Relaxed structures: P63mc CdSe(10-10) on Fm-3m Li2Se(111)

1 cell of CdSe(10-10) on 2 of Li2Se(111), with [1-210] along [10-1]; the film is strained by +3.5% and −2.7% in the plane and −0.1% along its normal. The learned potential PET-MAD placed the film on the substrate, for up to three pairs of terminations. DFT then relaxed up to 6 Å on each side of the interface, with the rest of the substrate held and the rest of the film rigid, and the same atoms of each slab alone.

The interface (12 Cd, 24 Li and 24 Se atoms), relaxed in r2SCAN+rVV10:
60
Lattice="4.2101 0 0 0 7.292 0 0 0 56" pbc="T T F"
Li 0.002 0.001 7.548
Li 2.107 3.648 7.548
Se 2.106 1.215 8.222
Se 0.001 4.861 8.222
Li 0.004 2.435 9.118
Li 2.109 6.081 9.118
Li 2.104 1.214 10.81
Li 4.209 4.86 10.81
Se 4.207 2.43 11.681
Se 2.102 6.076 11.681
Li 0 0 12.523
Li 2.105 3.646 12.523
Li 0 2.431 14.242
Li 2.105 6.077 14.242
Se 0 0 15.101
Se 2.105 3.646 15.101
Li 2.105 1.215 15.96
Li 0 4.861 15.96
Li 0 0 17.679
Li 2.105 3.646 17.679
Se 2.105 1.215 18.539
Se 0 4.861 18.539
Li 0 2.431 19.398
Li 2.105 6.077 19.398
Li 2.105 1.215 21.117
Li 0 4.861 21.117
Se 2.102 6.055 21.936
Se 4.207 2.456 22.016
Li 2.101 3.651 22.832
Li 4.205 7.288 22.77
Li 2.094 6.079 24.483
Li 4.2 2.451 24.639
Se 4.198 7.279 25.239
Se 2.093 3.693 25.633
Li 2.093 1.052 26.08
Li 4.196 5.089 26.436
Cd 2.084 3.294 28.393
Se 2.083 0.707 28.491
Se 4.189 4.501 29.473
Cd 4.188 7.197 29.727
Cd 4.182 3.569 31.997
Se 4.182 0.905 32.147
Se 2.077 4.494 33.328
Cd 2.077 7.173 33.312
Se 2.078 0.85 35.781
Cd 2.076 3.527 35.797
Se 4.182 4.494 37.073
Cd 4.182 7.173 37.057
Se 4.183 0.85 39.526
Cd 4.181 3.527 39.542
Se 2.077 4.494 40.818
Cd 2.077 7.173 40.802
Se 2.078 0.85 43.272
Cd 2.076 3.527 43.287
Cd 4.184 7.13 44.496
Se 4.181 4.461 44.588
Se 4.181 0.761 47
Cd 4.186 3.516 47.107
Cd 2.076 6.631 47.629
Se 2.08 4.251 48.48

The strained slab of P63mc CdSe(10-10) alone (12 Cd and 12 Se atoms), relaxed in r2SCAN+rVV10:
24
Lattice="4.2101 0 0 0 7.292 0 0 0 33.6" pbc="T T F"
Se 2.068 0.618 6.622
Cd 2.073 2.998 7.471
Cd 4.175 7.17 7.988
Se 4.176 4.416 8.101
Se 4.176 0.817 10.511
Cd 4.177 3.487 10.601
Se 2.071 4.499 11.826
Cd 2.071 7.177 11.81
Se 2.072 0.855 14.28
Cd 2.071 3.532 14.295
Se 4.176 4.499 15.571
Cd 4.176 7.177 15.555
Se 4.177 0.855 18.025
Cd 4.176 3.532 18.04
Se 2.071 4.499 19.316
Cd 2.071 7.177 19.3
Se 2.072 0.855 21.77
Cd 2.071 3.532 21.785
Cd 4.178 7.134 22.994
Se 4.176 4.465 23.086
Se 4.175 0.766 25.498
Cd 4.18 3.521 25.605
Cd 2.071 6.635 26.128
Se 2.074 4.256 26.978
